Relaxed point defects in Na6Mg3Si4Se12 (P2)

Each is one defect in a periodic cell, named by the atoms that it adds and removes. Nearby atoms may have rearranged, and its site needn't be the most stable one. Unless it was free, the lattice is the bulk crystal's, which may come from another functional.

One Si vacancy (Mg9Na18Se36Si11, charge +2), loosely relaxed in r2SCAN+rVV10:
74
Lattice="0 -11.5751 0 -8.8846 0 7.4673 -11.1352 0 -7.4909" pbc="T T T"
Se -11.13 -11.485 -6.109
Se -10.084 -2.05 -5.815
Se -9.964 -5.574 -5.679
Na -15.505 -3.71 -3.769
Na -12.291 -9.539 -3.716
Na -12.239 -5.652 -3.743
Na -8.815 -3.707 -3.655
Na -8.807 -0.278 -3.703
Na -8.789 -7.625 -3.638
Na -15.736 -0.258 -3.604
Se -14.445 -9.776 -1.909
Se -7.825 -9.788 -1.851
Se -17.664 -7.671 -1.787
Se -10.978 -7.679 -1.83
Se -4.341 -7.661 -1.816
Se -14.479 -5.669 -1.801
Se -7.792 -5.67 -1.755
Se -17.801 -3.811 -1.757
Se -11.107 -11.531 -1.75
Se -4.445 -11.545 -1.737
Se -11.116 -3.834 -1.733
Se -4.481 -3.826 -1.738
Se -14.424 -1.965 -1.672
Se -7.755 -1.967 -1.619
Se -17.835 -11.473 -1.465
Si -16.655 -5.706 -1.177
Si -3.332 -5.713 -1.164
Si -13.308 -0.04 -1.171
Si -6.648 -0.027 -1.152
Si -9.986 -5.733 -1.142
Mg -16.369 -9.516 -0.188
Mg -3.38 -9.57 -0.106
Mg -9.988 -9.633 -0.027
Na -6.653 -7.76 0.028
Na -13.288 -7.697 -0.007
Mg -13.294 -3.871 -0.017
Mg -6.674 -3.904 0.021
Mg -16.612 -1.942 -0.018
Mg -9.992 -1.904 0.002
Mg -3.444 -1.932 -0.003
Si -13.341 -11.57 1.109
Si -16.684 -5.703 1.101
Si -10.007 -5.739 1.138
Si -3.307 -5.73 1.117
Si -6.645 -0.054 1.126
Se -15.595 -11.482 1.616
Se -12.248 -1.922 1.638
Se -8.844 -11.497 1.707
Se -2.395 -11.46 1.709
Se -15.766 -7.709 1.742
Se -2.29 -7.688 1.745
Se -15.532 -3.823 1.712
Se -8.873 -3.839 1.722
Se -2.177 -3.825 1.688
Se -5.601 -2.003 1.667
Se -12.173 -9.752 1.787
Se -9.004 -7.692 1.781
Se -5.472 -5.693 1.794
Se -12.187 -5.648 1.781
Se -5.345 -9.886 1.85
Na -14.432 -9.596 3.706
Na -7.747 -9.578 3.745
Na -11.125 -7.722 3.697
Na -4.421 -7.718 3.713
Na -14.429 -5.682 3.712
Na -7.751 -5.674 3.701
Na -11.13 -3.634 3.704
Na -11.08 -0.111 3.72
Se -10.052 -5.606 5.6
Se -9.992 -9.72 5.814
Se -9.993 -1.877 5.932
Si -8.907 -11.564 6.451
Na -8.887 -7.519 7.407
Mg -8.904 -3.905 7.394

One Si vacancy (Mg9Na18Se36Si11, charge -2), relaxed in r2SCAN+rVV10:
74
Lattice="0 -11.5751 0 -8.8846 0 7.4673 -11.1352 0 -7.4909" pbc="T T T"
Se -10.093 -1.833 -6.092
Se -10.068 -9.853 -5.987
Se -9.971 -5.637 -5.72
Na -12.22 -9.814 -3.98
Na -9.055 -7.909 -3.999
Na -9.083 -0.113 -3.962
Na -9.014 -3.56 -3.911
Na -12.246 -5.746 -3.772
Se -14.478 -9.792 -1.856
Se -7.895 -9.778 -1.882
Se -17.665 -7.68 -1.85
Se -7.85 -5.656 -1.854
Se -4.522 -11.542 -1.801
Se -11.008 -7.721 -1.842
Se -4.349 -7.673 -1.8
Se -14.482 -5.668 -1.812
Se -17.8 -3.865 -1.821
Se -11.136 -11.57 -1.709
Se -11.153 -3.877 -1.731
Se -4.477 -3.843 -1.737
Se -7.826 -1.965 -1.712
Se -14.451 -1.958 -1.642
Se -17.939 -11.559 -1.458
Si -10.004 -5.78 -1.173
Si -16.675 -5.741 -1.198
Si -6.712 -0.03 -1.216
Si -3.338 -5.735 -1.14
Si -13.346 -0.032 -1.124
Na -6.695 -7.733 -0.053
Mg -6.679 -3.882 -0.06
Mg -16.766 -9.712 -0.003
Mg -10.009 -9.678 -0.028
Mg -3.26 -9.712 -0.049
Na -13.334 -7.739 -0.029
Mg -13.344 -3.879 0.003
Mg -16.752 -1.857 -0.039
Mg -10.013 -1.923 -0.026
Mg -3.272 -1.859 -0.011
Si -10.016 -5.776 1.118
Si -16.681 -5.734 1.089
Si -3.349 -5.74 1.147
Si -6.682 -0.031 1.071
Si -13.314 -0.026 1.162
Se -2.093 -11.554 1.419
Se -5.578 -1.96 1.589
Se -8.891 -11.57 1.657
Se -15.667 -7.672 1.743
Se -8.866 -3.873 1.681
Se -15.539 -3.846 1.687
Se -12.201 -1.961 1.66
Se -15.505 -11.542 1.751
Se -12.127 -9.775 1.823
Se -5.554 -9.781 1.789
Se -9.009 -7.716 1.783
Se -2.355 -7.678 1.796
Se -12.172 -5.667 1.797
Se -5.542 -5.67 1.756
Se -2.224 -3.863 1.77
Na -4.317 -0.156 3.623
Na -14.451 -9.563 3.709
Na -4.44 -7.783 3.718
Na -14.452 -5.704 3.71
Na -7.771 -5.747 3.718
Na -4.444 -3.687 3.72
Na -11.014 -3.575 3.843
Na -7.791 -9.832 3.938
Na -10.979 -7.879 3.914
Na -10.944 -0.111 3.923
Se -10.049 -5.639 5.67
Se -9.957 -9.847 5.94
Se -9.936 -1.837 6.045
Si -8.88 -0.006 7.446
Na -8.88 -7.679 7.454
Mg -8.885 -3.779 7.453

One Si vacancy (Mg9Na18Se36Si11, charge -4), loosely relaxed in r2SCAN+rVV10:
74
Lattice="0 -11.5751 0 -8.8846 0 7.4673 -11.1352 0 -7.4909" pbc="T T T"
Se -9.966 -1.969 -5.979
Se -9.908 -9.686 -5.786
Se -9.941 -5.674 -5.758
Na -12.156 -9.878 -4.053
Na -9.085 -0.119 -3.992
Na -8.962 -7.825 -3.942
Na -8.954 -3.612 -3.916
Na -12.215 -5.785 -3.823
Se -7.904 -9.775 -1.86
Se -17.643 -7.685 -1.854
Se -4.55 -11.543 -1.808
Se -14.357 -9.736 -1.845
Se -11.007 -7.71 -1.836
Se -4.445 -7.636 -1.789
Se -14.465 -5.663 -1.838
Se -7.85 -5.658 -1.842
Se -17.791 -3.873 -1.84
Se -11.155 -3.882 -1.746
Se -4.517 -3.85 -1.723
Se -7.832 -1.966 -1.707
Se -11.103 -0.018 -1.706
Se -17.693 -11.546 -1.631
Se -14.402 -1.965 -1.644
Si -10.008 -5.777 -1.174
Si -16.66 -5.743 -1.212
Si -6.723 -0.028 -1.193
Si -3.366 -5.739 -1.136
Si -13.317 -0.027 -1.142
Mg -3.187 -9.758 -0.082
Mg -16.783 -1.815 -0.059
Mg -16.812 -9.755 0.018
Mg -10.015 -9.692 -0.03
Na -13.301 -7.724 -0.019
Na -6.726 -7.722 -0.023
Mg -13.342 -3.868 -0.014
Mg -6.674 -3.87 -0.048
Mg -10.014 -1.931 -0.031
Mg -3.227 -1.811 0.019
Si -10.016 -5.772 1.113
Si -16.649 -5.737 1.077
Si -13.302 -0.03 1.142
Si -6.714 -0.03 1.092
Si -3.355 -5.743 1.151
Se -2.357 -11.537 1.592
Se -5.629 -1.97 1.593
Se -8.933 -0.025 1.641
Se -15.577 -7.631 1.745
Se -8.862 -3.882 1.683
Se -15.498 -3.849 1.662
Se -12.192 -1.967 1.652
Se -15.474 -11.541 1.757
Se -12.12 -9.777 1.804
Se -5.694 -9.736 1.812
Se -9.028 -7.708 1.78
Se -2.372 -7.687 1.788
Se -12.172 -5.651 1.781
Se -5.547 -5.663 1.783
Se -2.225 -3.874 1.784
Na -14.449 -9.569 3.71
Na -4.433 -7.841 3.717
Na -14.445 -5.684 3.704
Na -4.433 -3.633 3.717
Na -4.442 -0.07 3.714
Na -7.798 -5.78 3.751
Na -11.076 -7.838 3.885
Na -11.044 -3.616 3.858
Na -10.939 -0.129 3.936
Na -7.858 -9.868 3.979
Se -10.095 -9.69 5.717
Se -10.075 -5.689 5.691
Se -10.049 -1.969 5.926
Si -8.868 -0.01 7.438
Na -8.876 -7.799 7.453
Mg -8.882 -3.704 7.452

One Si vacancy (Mg9Na18Se36Si11, charge +1, atomic moments summing to 0.6 μB), loosely relaxed in r2SCAN+rVV10:
74
Lattice="0 -11.5751 0 -8.8846 0 7.4673 -11.1352 0 -7.4909" pbc="T T T"
Mg -11.063 -3.868 -7.44
Se -11.241 -11.562 -5.993
Se -9.722 -2.126 -5.886
Se -9.951 -5.769 -5.69
Na -12.284 -9.581 -3.795
Na -12.226 -5.658 -3.758
Na -15.542 -3.688 -3.772
Na -8.831 -0.31 -3.775
Na -8.794 -7.664 -3.68
Na -8.862 -3.753 -3.714
Se -14.423 -9.765 -1.907
Se -7.859 -9.791 -1.878
Se -11.097 -11.538 -1.762
Se -17.648 -7.698 -1.815
Se -10.978 -7.689 -1.83
Se -4.33 -7.612 -1.805
Se -14.471 -5.679 -1.815
Se -7.802 -5.664 -1.774
Se -17.785 -3.85 -1.779
Se -4.482 -11.514 -1.743
Se -11.125 -3.845 -1.73
Se -4.46 -3.784 -1.722
Se -14.413 -1.957 -1.691
Se -7.768 -1.976 -1.647
Se -17.864 -11.452 -1.461
Si -16.649 -5.736 -1.186
Si -13.291 -0.034 -1.177
Si -6.682 -0.027 -1.169
Si -9.99 -5.743 -1.144
Si -3.304 -5.665 -1.143
Mg -16.378 -9.56 -0.192
Mg -3.43 -9.526 -0.088
Mg -16.573 -1.924 -0.06
Mg -9.993 -9.644 -0.03
Na -13.281 -7.698 -0.004
Na -6.678 -7.715 -0.013
Mg -13.307 -3.891 -0.02
Mg -6.662 -3.872 0.006
Mg -9.995 -1.913 -0.01
Mg -3.41 -1.846 0.046
Si -13.311 -11.565 1.106
Si -16.666 -5.768 1.094
Si -10.004 -5.745 1.138
Si -3.291 -5.67 1.138
Si -6.701 -0.021 1.111
Se -15.542 -11.493 1.618
Se -12.243 -1.935 1.632
Se -8.907 -11.531 1.674
Se -2.574 -11.329 1.657
Se -15.713 -7.758 1.728
Se -15.497 -3.903 1.709
Se -8.867 -3.846 1.709
Se -2.159 -3.773 1.741
Se -5.632 -1.956 1.666
Se -5.556 -9.765 1.824
Se -12.144 -9.749 1.796
Se -8.994 -7.689 1.785
Se -2.305 -7.637 1.755
Se -12.175 -5.646 1.796
Se -5.473 -5.647 1.777
Na -14.425 -9.592 3.712
Na -11.092 -7.717 3.744
Na -4.429 -7.725 3.689
Na -14.412 -5.666 3.743
Na -7.745 -5.688 3.702
Na -11.096 -3.614 3.734
Na -7.827 -9.635 3.784
Na -4.578 -0.174 3.822
Na -11.074 -0.118 3.773
Se -10.022 -5.577 5.641
Se -10.036 -9.754 5.839
Se -9.971 -1.88 6.004
Si -8.921 -11.554 6.613
Na -8.892 -7.605 7.378

One Si vacancy (Mg9Na18Se36Si11, charge -1, atomic moments summing to 0.6 μB), relaxed in r2SCAN+rVV10:
74
Lattice="0 -11.5751 0 -8.8846 0 7.4673 -11.1352 0 -7.4909" pbc="T T T"
Se -10.088 -1.794 -6.09
Se -10.065 -9.898 -6.012
Se -9.974 -5.621 -5.716
Na -9.024 -7.875 -3.959
Na -12.213 -9.813 -3.942
Na -8.991 -3.585 -3.869
Na -9.063 -0.12 -3.886
Na -12.254 -5.74 -3.754
Se -14.489 -9.791 -1.857
Se -7.878 -9.771 -1.882
Se -7.847 -5.66 -1.853
Se -4.496 -11.545 -1.79
Se -17.683 -7.688 -1.847
Se -11.005 -7.717 -1.844
Se -4.334 -7.678 -1.792
Se -14.499 -5.669 -1.819
Se -17.816 -3.859 -1.807
Se -11.141 -11.565 -1.701
Se -11.157 -3.871 -1.736
Se -4.475 -3.841 -1.735
Se -14.449 -1.96 -1.65
Se -7.812 -1.959 -1.713
Se -17.959 -11.56 -1.454
Si -10.004 -5.773 -1.172
Si -16.686 -5.744 -1.199
Si -6.699 -0.026 -1.217
Si -3.341 -5.731 -1.136
Si -13.351 -0.031 -1.123
Mg -6.686 -3.886 -0.056
Mg -16.713 -1.878 -0.05
Mg -16.712 -9.696 -0.037
Mg -10.011 -9.667 -0.027
Mg -3.312 -9.692 -0.016
Na -13.332 -7.728 -0.032
Na -6.693 -7.724 -0.046
Mg -13.341 -3.887 -0.001
Mg -10.011 -1.927 -0.027
Mg -3.311 -1.88 -0.002
Si -10.018 -5.781 1.118
Si -16.68 -5.734 1.086
Si -3.339 -5.743 1.149
Si -6.675 -0.031 1.069
Si -13.327 -0.026 1.162
Se -2.069 -11.556 1.408
Se -8.885 -11.563 1.648
Se -5.578 -1.961 1.597
Se -15.529 -11.545 1.739
Se -15.682 -7.681 1.736
Se -8.871 -3.875 1.68
Se -15.548 -3.843 1.683
Se -12.213 -1.96 1.655
Se -12.147 -9.769 1.82
Se -5.536 -9.784 1.789
Se -9.008 -7.719 1.79
Se -2.337 -7.685 1.794
Se -12.177 -5.668 1.794
Se -5.528 -5.669 1.764
Se -2.208 -3.859 1.757
Na -4.326 -0.163 3.635
Na -14.45 -9.564 3.708
Na -4.441 -7.778 3.718
Na -14.451 -5.707 3.708
Na -7.766 -5.739 3.708
Na -4.445 -3.688 3.721
Na -11.04 -3.595 3.808
Na -10.975 -0.121 3.831
Na -7.782 -9.832 3.89
Na -10.998 -7.871 3.89
Se -10.047 -5.624 5.667
Se -9.957 -9.901 5.962
Se -9.941 -1.791 6.04
Na -8.88 -7.646 7.455
Mg -8.886 -3.823 7.453
Si -8.878 -0.024 7.45

One Si vacancy (Mg9Na18Se36Si11, charge -3, atomic moments summing to 0.6 μB), relaxed in r2SCAN+rVV10:
74
Lattice="0 -11.5751 0 -8.8846 0 7.4673 -11.1352 0 -7.4909" pbc="T T T"
Se -10.029 -1.903 -6.04
Se -10 -9.777 -5.905
Se -9.961 -5.663 -5.735
Na -12.194 -9.848 -4.015
Na -9.022 -7.884 -3.981
Na -9.096 -0.114 -3.98
Na -9.005 -3.59 -3.916
Na -12.243 -5.75 -3.795
Se -7.899 -9.778 -1.878
Se -17.656 -7.681 -1.855
Se -4.533 -11.544 -1.813
Se -14.419 -9.762 -1.845
Se -11.01 -7.715 -1.841
Se -4.389 -7.657 -1.796
Se -14.478 -5.663 -1.827
Se -7.85 -5.656 -1.848
Se -17.796 -3.868 -1.833
Se -11.157 -3.879 -1.734
Se -4.498 -3.849 -1.732
Se -7.831 -1.965 -1.716
Se -11.12 -0.005 -1.705
Se -14.426 -1.96 -1.639
Se -17.813 -11.557 -1.541
Si -10.006 -5.778 -1.174
Si -16.67 -5.742 -1.204
Si -6.716 -0.031 -1.212
Si -3.352 -5.736 -1.137
Si -13.331 -0.027 -1.128
Mg -3.227 -9.735 -0.06
Mg -6.675 -3.874 -0.056
Mg -16.786 -9.73 0.003
Mg -10.011 -9.683 -0.03
Na -13.321 -7.722 -0.022
Na -6.701 -7.729 -0.046
Mg -13.347 -3.875 0.001
Mg -10.012 -1.924 -0.028
Mg -16.765 -1.841 -0.048
Mg -3.253 -1.833 -0.002
Si -10.017 -5.772 1.116
Si -16.669 -5.737 1.084
Si -3.353 -5.741 1.149
Si -6.694 -0.027 1.073
Si -13.308 -0.027 1.157
Se -2.216 -11.552 1.498
Se -5.6 -1.959 1.586
Se -8.906 -0.006 1.649
Se -15.628 -7.655 1.745
Se -15.522 -3.851 1.68
Se -8.864 -3.875 1.681
Se -12.194 -1.964 1.658
Se -15.491 -11.541 1.756
Se -12.122 -9.774 1.817
Se -5.607 -9.759 1.785
Se -9.017 -7.712 1.78
Se -2.361 -7.68 1.796
Se -12.172 -5.658 1.793
Se -5.547 -5.666 1.771
Se -2.227 -3.866 1.773
Na -14.448 -9.559 3.707
Na -4.439 -7.811 3.716
Na -7.788 -5.757 3.737
Na -14.449 -5.697 3.708
Na -4.441 -3.654 3.718
Na -4.394 -0.112 3.679
Na -10.996 -7.886 3.936
Na -11.028 -3.589 3.859
Na -10.934 -0.118 3.93
Na -7.809 -9.857 3.954
Se -10.061 -5.659 5.684
Se -10.011 -9.778 5.844
Se -9.991 -1.906 5.986
Na -8.881 -7.726 7.449
Si -8.869 -0.01 7.439
Mg -8.884 -3.747 7.454

One Se vacancy (Mg9Na18Se35Si12, charge +2), relaxed in r2SCAN+rVV10:
74
Lattice="0 -11.5751 0 -8.8846 0 7.4673 -11.1352 0 -7.4909" pbc="T T T"
Si -11.128 -0.043 -6.321
Se -9.99 -1.968 -5.812
Se -9.983 -5.688 -5.695
Se -9.883 -9.833 -5.629
Na -8.895 -7.744 -3.757
Na -12.251 -5.704 -3.758
Na -8.884 -3.733 -3.765
Na -12.322 -9.531 -3.738
Na -5.497 -9.505 -3.669
Na -9.12 -0.212 -3.58
Se -7.839 -9.805 -1.879
Se -14.544 -5.677 -1.855
Se -14.673 -9.719 -1.76
Se -11.001 -7.72 -1.775
Se -4.294 -7.685 -1.806
Se -7.83 -5.686 -1.839
Se -17.804 -11.555 -1.652
Se -4.453 -11.546 -1.717
Se -11.146 -3.851 -1.728
Se -4.447 -3.837 -1.75
Se -7.767 -1.981 -1.699
Se -14.598 -2.009 -1.61
Se -11.334 -11.555 -1.407
Si -16.716 -5.755 -1.201
Si -9.994 -5.756 -1.163
Si -6.664 -0.049 -1.171
Si -3.317 -5.733 -1.148
Si -13.725 -0.03 -1.085
Mg -16.967 -9.416 -0.179
Mg -16.929 -2.149 -0.198
Na -6.618 -7.719 -0.058
Mg -6.62 -3.911 -0.052
Mg -3.34 -9.652 0.006
Mg -9.839 -9.506 0.025
Na -13.336 -7.69 -0.022
Na -0.062 -7.72 0.047
Mg -13.335 -3.96 -0.035
Mg -0.064 -3.916 0.04
Mg -9.876 -2.077 0.049
Mg -3.345 -1.913 0.008
Si -12.524 -0.024 0.793
Si -16.715 -5.772 1.081
Si -9.983 -5.746 1.116
Si -3.338 -5.74 1.132
Si -6.672 -0.038 1.099
Se -8.896 -11.555 1.637
Se -15.559 -3.859 1.628
Se -5.579 -1.965 1.622
Se -15.698 -7.74 1.693
Se -8.795 -3.882 1.707
Se -2.208 -3.842 1.741
Se -12.163 -2.025 1.662
Se -2.19 -11.537 1.758
Se -5.528 -9.78 1.785
Se -12.138 -9.711 1.848
Se -8.934 -7.664 1.77
Se -2.358 -7.695 1.797
Se -12.152 -5.659 1.8
Se -5.516 -5.668 1.755
Na -7.806 -9.675 3.694
Na -4.527 -7.731 3.656
Na -14.433 -5.674 3.708
Na -7.784 -5.735 3.666
Na -4.488 -3.703 3.677
Na -4.499 -0.16 3.686
Na -10.992 -7.72 3.787
Na -10.994 -3.705 3.767
Na -11.098 -0.165 3.793
Se -6.667 -7.642 5.593
Se -10.028 -9.776 5.686
Se -10.023 -5.67 5.692
Se -6.78 -3.91 5.663
Se -9.987 -1.966 5.86
Si -8.898 -0.037 6.366

One Se vacancy (Mg9Na18Se35Si12, charge -2), loosely relaxed in r2SCAN+rVV10:
74
Lattice="0 -11.5751 0 -8.8846 0 7.4673 -11.1352 0 -7.4909" pbc="T T T"
Mg -11.111 -3.945 -7.454
Na -11.116 -7.714 -7.448
Si -11.179 -0.059 -6.372
Se -10.054 -1.957 -5.866
Se -10.009 -9.841 -5.696
Se -10.016 -5.665 -5.723
Na -8.815 -7.721 -3.867
Na -12.181 -5.695 -3.769
Na -8.812 -3.744 -3.839
Na -15.482 -0.155 -3.78
Na -8.916 -0.17 -3.798
Na -12.229 -9.672 -3.737
Na -15.59 -3.742 -3.678
Na -15.535 -7.685 -3.645
Se -14.491 -9.791 -1.879
Se -7.821 -9.798 -1.85
Se -10.961 -7.687 -1.837
Se -4.375 -7.705 -1.812
Se -17.704 -7.59 -1.777
Se -7.813 -5.665 -1.759
Se -11.113 -3.837 -1.77
Se -17.827 -0.01 -1.771
Se -4.449 -11.567 -1.702
Se -11.181 -11.527 -1.658
Se -14.485 -5.637 -1.69
Se -17.827 -3.968 -1.68
Se -4.499 -3.862 -1.724
Se -7.78 -1.954 -1.657
Se -14.411 -1.907 -1.737
Si -3.359 -5.769 -1.163
Si -10.007 -5.731 -1.161
Si -6.664 -0.031 -1.138
Si -13.394 -0.004 -0.932
Si -16.604 -5.759 -0.814
Mg -16.769 -9.571 -0.309
Mg -16.753 -2.038 -0.258
Mg -10.045 -9.678 -0.015
Mg -3.345 -9.649 -0.026
Na -13.385 -7.8 0.028
Na -6.691 -7.747 -0.013
Mg -6.703 -3.89 0.008
Mg -10.027 -1.864 -0.048
Mg -3.342 -1.94 -0.022
Mg -13.414 -3.742 0.06
Si -3.358 -5.759 1.122
Si -10.042 -5.735 1.125
Si -6.645 -0.031 1.141
Si -13.576 -0.032 1.404
Si -16.49 -5.77 1.548
Se -2.267 -11.571 1.629
Se -15.732 -8.348 1.594
Se -15.557 -3.296 1.581
Se -12.108 -1.924 1.553
Se -8.834 -11.536 1.71
Se -12.051 -9.779 1.724
Se -8.877 -3.853 1.717
Se -2.237 -3.858 1.709
Se -5.555 -1.977 1.65
Se -5.486 -9.768 1.813
Se -8.998 -7.656 1.78
Se -2.363 -7.701 1.785
Se -12.223 -5.678 1.778
Se -5.526 -5.682 1.791
Na -14.378 -9.716 3.61
Na -11.192 -7.813 3.64
Na -14.527 -5.602 3.638
Na -7.768 -9.548 3.72
Na -7.777 -5.705 3.743
Na -11.189 -3.66 3.656
Na -11.135 -0.147 3.663
Se -10.036 -9.775 5.635
Se -10.084 -5.682 5.64
Se -9.995 -1.996 5.783
Si -8.919 -0.057 6.312

One Se vacancy (Mg9Na18Se35Si12, charge -1, atomic moments summing to 0.5 μB), loosely relaxed in r2SCAN+rVV10:
74
Lattice="0 -11.5751 0 -8.8846 0 7.4673 -11.1352 0 -7.4909" pbc="T T T"
Na -11.149 -7.718 -7.472
Mg -11.142 -3.926 -7.478
Si -11.126 -0.05 -6.37
Se -9.989 -1.959 -5.865
Se -9.927 -9.827 -5.696
Se -10.03 -5.669 -5.712
Na -8.856 -7.741 -3.807
Na -12.227 -5.708 -3.759
Na -8.869 -3.725 -3.784
Na -15.493 -0.151 -3.755
Na -12.241 -9.651 -3.726
Na -15.552 -7.731 -3.694
Na -15.571 -3.705 -3.715
Na -8.96 -0.173 -3.718
Se -14.518 -9.777 -1.807
Se -7.815 -9.795 -1.849
Se -10.981 -7.693 -1.833
Se -4.356 -7.704 -1.808
Se -17.72 -7.619 -1.808
Se -7.815 -5.672 -1.799
Se -11.131 -3.848 -1.764
Se -17.79 -11.57 -1.722
Se -4.442 -11.564 -1.709
Se -14.504 -5.655 -1.747
Se -17.844 -3.935 -1.73
Se -4.495 -3.866 -1.737
Se -7.781 -1.959 -1.652
Se -14.447 -1.925 -1.656
Se -11.212 -11.534 -1.644
Si -3.351 -5.763 -1.164
Si -10.003 -5.743 -1.173
Si -6.657 -0.036 -1.144
Si -16.645 -5.756 -0.975
Si -13.412 -0.005 -0.907
Mg -16.759 -9.52 -0.224
Mg -16.748 -2.077 -0.205
Mg -10.049 -9.685 -0.007
Mg -3.336 -9.66 -0.024
Na -13.326 -7.767 0.007
Na -6.673 -7.74 -0.015
Mg -6.685 -3.891 -0.003
Mg -13.349 -3.795 0.03
Mg -10.038 -1.865 -0.027
Mg -3.336 -1.927 -0.025
Si -3.35 -5.758 1.12
Si -10.018 -5.742 1.111
Si -6.645 -0.034 1.134
Si -16.619 -5.764 1.354
Si -13.599 -0.022 1.407
Se -15.553 -3.581 1.625
Se -5.543 -1.971 1.642
Se -12.165 -1.932 1.577
Se -2.206 -11.561 1.666
Se -8.84 -11.542 1.704
Se -12.094 -9.775 1.743
Se -15.698 -8.028 1.652
Se -2.22 -3.855 1.705
Se -8.872 -3.85 1.697
Se -5.477 -9.778 1.806
Se -8.995 -7.673 1.764
Se -2.353 -7.704 1.783
Se -12.198 -5.672 1.76
Se -5.516 -5.677 1.793
Na -14.375 -9.653 3.639
Na -11.177 -7.808 3.648
Na -14.517 -5.666 3.62
Na -7.767 -9.586 3.71
Na -7.799 -5.709 3.707
Na -11.178 -3.655 3.661
Na -11.124 -0.148 3.666
Se -10.024 -9.779 5.639
Se -10.073 -5.675 5.638
Se -9.978 -1.985 5.797
Si -8.887 -0.049 6.315

One interstitial Mg atom (Mg10Na18Se36Si12, charge +1, atomic moments summing to 0.4 μB), relaxed in r2SCAN+rVV10:
76
Lattice="0 -11.5751 0 -8.8846 0 7.4673 -11.1352 0 -7.4909" pbc="T T T"
Si -11.078 -0.076 -6.401
Se -9.968 -2.006 -5.876
Se -9.938 -9.814 -5.687
Se -9.961 -5.717 -5.723
Na -12.199 -9.674 -3.75
Na -15.486 -7.82 -3.772
Na -8.907 -7.808 -3.75
Na -8.991 -3.752 -3.754
Na -15.491 -3.728 -3.765
Na -15.498 -0.204 -3.768
Na -5.578 -5.89 -3.73
Na -12.204 -5.739 -3.741
Na -8.967 -0.158 -3.73
Se -14.465 -9.816 -1.828
Se -7.803 -9.804 -1.828
Se -4.284 -7.787 -1.795
Se -17.607 -7.736 -1.822
Se -10.985 -7.725 -1.764
Se -14.435 -5.706 -1.774
Se -7.806 -5.682 -1.789
Se -17.766 -3.901 -1.768
Se -4.416 -3.938 -1.781
Se -4.435 -0.045 -1.789
Se -11.113 -3.882 -1.658
Se -7.72 -2.009 -1.694
Se -17.721 -0.003 -1.731
Se -11.09 -0.043 -1.655
Se -14.396 -2.011 -1.623
Si -16.62 -5.788 -1.162
Si -3.276 -5.846 -1.192
Si -6.641 -0.05 -1.162
Si -9.973 -5.793 -1.114
Si -13.312 -0.068 -1.113
Na -19.946 -7.775 -0.065
Mg -16.652 -1.944 -0.058
Mg -16.664 -9.695 -0.029
Mg -9.968 -9.703 -0.001
Mg -3.23 -9.707 -0.013
Na -13.322 -7.774 0.016
Na -6.62 -7.774 -0.012
Mg -13.297 -3.919 0.024
Mg -6.603 -3.948 0.005
Mg -9.974 -1.966 0.033
Mg -3.251 -1.964 -0.044
Si -16.674 -5.822 1.119
Si -3.261 -5.805 1.094
Si -6.597 -0.09 1.11
Si -9.94 -5.818 1.169
Si -13.29 -0.054 1.153
Se -5.488 -2.025 1.591
Se -2.159 -0.043 1.648
Se -15.515 -3.924 1.701
Se -2.128 -3.905 1.655
Se -15.515 -0.025 1.737
Se -8.811 -0.042 1.672
Se -12.132 -9.786 1.797
Se -5.43 -9.837 1.765
Se -15.67 -7.757 1.771
Se -8.934 -7.76 1.779
Se -2.246 -7.735 1.752
Se -5.428 -5.721 1.764
Se -8.825 -3.904 1.788
Se -12.176 -2.035 1.803
Se -12.098 -5.688 1.911
Na -7.683 -9.659 3.717
Na -14.421 -9.609 3.704
Na -11.044 -7.885 3.729
Na -7.64 -5.822 3.703
Mg -10.932 -3.843 3.717
Na -14.425 -2.051 3.711
Na -10.981 -0.147 3.695
Se -10.003 -5.705 5.544
Se -9.971 -9.817 5.646
Se -9.97 -2.041 5.686
Si -8.809 -0.092 6.29
Mg -8.826 -3.9 7.412

One interstitial Si atom (Mg9Na18Se36Si13, charge +2), relaxed in r2SCAN+rVV10:
76
Lattice="0 -11.5751 0 -8.8846 0 7.4673 -11.1352 0 -7.4909" pbc="T T T"
Si -11.139 -0.026 -6.376
Se -10.032 -1.952 -5.848
Se -9.975 -9.77 -5.706
Se -10.013 -5.682 -5.715
Na -8.952 -7.752 -3.785
Na -9.014 -3.726 -3.794
Na -12.278 -9.616 -3.724
Na -5.574 -9.439 -3.746
Na -12.257 -5.674 -3.736
Na -9.127 -0.111 -3.699
Se -4.571 -0.154 -2.109
Se -7.871 -9.748 -1.888
Se -17.733 -7.648 -1.899
Se -7.85 -5.651 -1.854
Se -11.034 -7.68 -1.805
Se -4.294 -7.74 -1.772
Se -14.522 -5.681 -1.832
Se -4.426 -3.903 -1.755
Se -17.834 -3.837 -1.775
Se -7.775 -1.976 -1.813
Se -17.786 -11.533 -1.709
Se -14.553 -9.797 -1.734
Se -11.172 -3.824 -1.695
Se -14.487 -1.976 -1.563
Se -11.191 -0.002 -1.592
Si -6.726 -0.015 -1.282
Si -3.27 -5.797 -1.155
Si -16.697 -5.733 -1.199
Si -10.016 -5.744 -1.167
Si -13.409 -0.051 -1.049
Mg -16.857 -9.494 -0.154
Na -6.679 -7.713 -0.051
Mg -6.648 -3.928 -0.052
Mg -9.907 -1.966 -0.098
Mg -10.001 -9.613 -0.028
Na -13.351 -7.705 -0.006
Mg -13.375 -3.958 -0.03
Mg -16.756 -1.967 -0.049
Mg -3.273 -1.96 -0.025
Mg -3.158 -9.49 0.084
Si -6.602 -0.045 0.996
Si -16.746 -5.808 1.081
Si -10.006 -5.74 1.107
Si -3.322 -5.72 1.125
Si -13.315 -11.525 1.229
Se -5.523 -1.97 1.519
Se -2.227 -11.531 1.637
Se -8.853 -3.823 1.643
Se -8.824 0.001 1.558
Se -5.456 -9.79 1.674
Se -15.725 -7.744 1.71
Se -8.994 -7.679 1.75
Se -15.581 -3.914 1.66
Se -2.179 -3.827 1.703
Se -12.147 -9.71 1.839
Se -2.281 -7.634 1.821
Se -5.499 -5.668 1.752
Se -12.172 -5.628 1.796
Se -12.345 -1.93 1.891
Se -15.471 -0.118 2.021
Si -14.372 -1.874 3.604
Na -7.738 -9.615 3.653
Na -4.441 -7.773 3.704
Na -11.058 -7.731 3.74
Na -14.452 -5.773 3.705
Na -7.751 -5.682 3.66
Na -10.949 -3.732 3.736
Na -4.432 -3.666 3.714
Na -4.432 -0.157 3.713
Na -10.876 -0.075 3.658
Se -10.03 -9.76 5.653
Se -9.993 -5.684 5.657
Se -9.984 -1.947 5.788
Si -8.873 -0.024 6.316
Mg -8.881 -3.882 7.448
Na -8.874 -7.707 7.451
